Relaxed structures: P41212 SiO2(101) on Pnma LaBO3(100)

1 cell of SiO2(101) on 1 of LaBO3(100), with [010] along [010]; the film is strained by +3.1% and −2.6% in the plane and −1.0% along its normal. The learned potential PET-MAD placed the film on the substrate, for up to three pairs of terminations. DFT then relaxed up to 6 Å on each side of the interface, with the rest of the substrate held and the rest of the film rigid, and the same atoms of each slab alone.

The interface (14 B, 14 La, 82 O and 20 Si atoms), relaxed in r2SCAN+rVV10:
130
Lattice="5.1083 0 0 0 8.2355 0 0 0 53.76" pbc="T T F"
B 1.278 2.047 6.942
O 1.281 0.693 6.97
O 0.103 2.777 7.059
O 2.453 2.778 7.068
La 3.827 0.894 7.776
La 1.278 4.703 7.934
O 3.832 4.757 8.74
B 3.833 6.138 8.734
O 2.645 6.813 8.669
O 5.024 6.809 8.672
O 0.087 1.466 9.798
O 2.465 1.466 9.803
B 1.276 2.144 9.77
O 1.278 3.523 9.9
La 1.278 7.559 10.609
La 3.831 3.436 10.779
O 2.646 5.583 11.643
O 5.015 5.58 11.643
O 3.833 7.643 11.579
B 3.831 6.281 11.665
B 1.277 1.966 12.65
O 1.277 0.598 12.735
O 0.091 2.663 12.673
O 2.463 2.663 12.673
La 1.277 4.814 13.574
La 3.831 0.696 13.653
O 3.831 4.716 14.492
B 3.831 6.084 14.578
O 2.645 6.781 14.554
O 5.018 6.781 14.554
O 0.091 1.454 15.576
O 2.463 1.454 15.576
B 1.277 2.151 15.553
O 1.277 3.519 15.638
La 1.277 7.539 16.477
La 3.831 3.421 16.556
O 3.831 7.637 17.395
O 2.645 5.572 17.457
O 5.018 5.572 17.457
B 3.831 6.269 17.481
O 1.277 0.598 18.541
B 1.277 1.966 18.456
O 0.091 2.663 18.479
O 2.463 2.663 18.479
La 1.277 4.814 19.38
La 3.831 0.696 19.459
O 3.831 4.716 20.299
B 3.831 6.084 20.384
O 2.645 6.781 20.36
O 5.018 6.781 20.36
O 0.082 1.457 21.349
O 2.45 1.412 21.439
B 1.278 2.129 21.36
O 1.309 3.498 21.407
La 3.846 3.414 22.326
La 1.284 7.498 22.324
O 4.959 5.469 23.272
O 3.946 7.625 23.301
O 2.591 5.649 23.41
B 3.83 6.255 23.393
O 0.315 2.608 24.037
B 1.498 1.926 24.255
O 1.448 0.567 24.416
O 2.665 2.629 24.396
La 4.196 0.799 25.297
La 1.12 4.67 25.269
O 4.982 6.693 25.894
O 3.183 5.144 26.265
B 3.793 6.316 26.42
O 0.439 2.275 26.691
O 3.143 7.415 27.15
O 0.593 4.412 28.117
Si 0.73 2.769 28.167
O 2.255 2.468 28.649
Si 2.845 7.146 28.735
O 1.297 6.763 28.978
O 3.858 5.973 29.209
O 4.815 2.203 29.286
Si 0.301 5.524 29.261
O 3.157 0.208 29.623
Si 3.305 1.811 29.679
O 0.586 4.888 30.716
O 3.049 2.287 31.197
Si 0.735 5.49 32.208
O 0.402 7.069 32.159
Si 2.769 1.731 32.687
O 2.263 5.279 32.673
O 1.234 1.241 32.776
O 3.788 0.551 33.104
Si 0.215 0.06 33.194
O 4.817 4.747 33.207
O 2.96 2.954 33.715
Si 3.286 4.531 33.674
O 0.538 7.755 34.684
O 3.095 5.097 35.173
O 0.408 1.663 36.141
Si 0.732 0.085 36.183
O 2.263 8.104 36.649
Si 2.769 4.556 36.662
O 1.234 4.066 36.751
O 3.788 3.377 37.079
Si 0.215 2.886 37.169
O 4.817 7.572 37.182
Si 3.286 7.356 37.649
O 2.96 5.779 37.69
O 0.538 2.345 38.659
O 3.095 7.922 39.148
O 0.408 4.488 40.116
Si 0.732 2.91 40.158
O 2.263 2.694 40.624
Si 2.769 7.381 40.637
O 1.234 6.891 40.726
Si 0.215 5.711 41.145
O 3.788 6.202 41.054
O 4.817 2.161 41.158
Si 3.283 1.951 41.627
O 2.963 0.367 41.689
O 0.559 5.175 42.611
O 3.11 2.491 43.151
Si 0.982 5.534 44.121
O 0.777 7.206 44.219
O 2.529 5.229 44.319
Si 2.991 2.091 44.704
Si 0.395 0.363 44.755
O 4.009 0.792 44.924
O 1.487 1.456 44.965
O 5.062 4.851 45.107
Si 3.492 4.888 45.656
O 3.236 3.219 45.767
O 3.217 5.823 46.841

The strained slab of P41212 SiO2(101) alone (40 O and 20 Si atoms), relaxed in r2SCAN+rVV10:
60
Lattice="5.1083 0 0 0 8.2355 0 0 0 33.6" pbc="T T F"
O 0.812 1.443 7.097
O 0.678 4.187 7.942
Si 1.03 2.541 8.143
O 2.603 2.741 8.668
O 4.152 6.091 8.686
O 1.569 6.606 8.745
Si 3.024 7.152 8.84
Si 0.495 5.365 8.967
O 3.345 0.312 9.408
O 0.06 2.271 9.505
Si 3.611 1.959 9.605
O 0.573 4.982 10.539
O 3.142 2.259 11.119
O 0.419 7.065 12.039
Si 0.744 5.483 12.072
Si 2.784 1.723 12.57
O 2.278 5.271 12.557
O 1.249 1.233 12.66
O 3.804 0.543 12.987
Si 0.23 0.053 13.078
O 4.832 4.739 13.091
O 2.975 2.946 13.599
Si 3.302 4.523 13.558
O 0.553 7.747 14.568
O 3.111 5.089 15.057
O 0.423 1.655 16.025
Si 0.748 0.077 16.067
Si 2.784 4.548 16.545
O 2.278 8.096 16.532
O 1.249 4.058 16.635
O 3.804 3.369 16.962
Si 0.23 2.878 17.053
O 4.832 7.564 17.066
Si 3.302 7.348 17.533
O 2.975 5.771 17.574
O 0.553 2.337 18.543
O 3.111 7.914 19.032
Si 0.748 2.902 20.042
O 0.423 4.48 20
O 2.278 2.686 20.508
Si 2.784 7.373 20.52
O 1.249 6.883 20.61
O 3.804 6.194 20.938
O 4.832 2.153 21.041
Si 0.23 5.703 21.028
Si 3.299 1.943 21.511
O 2.978 0.359 21.572
O 0.574 5.167 22.494
O 3.126 2.483 23.035
Si 0.997 5.526 24.004
O 0.793 7.198 24.103
O 2.544 5.221 24.203
Si 0.41 0.355 24.639
Si 3.007 2.083 24.588
O 4.024 0.784 24.808
O 1.502 1.448 24.849
O 5.077 4.843 24.991
Si 3.507 4.88 25.54
O 3.252 3.211 25.651
O 3.233 5.815 26.724
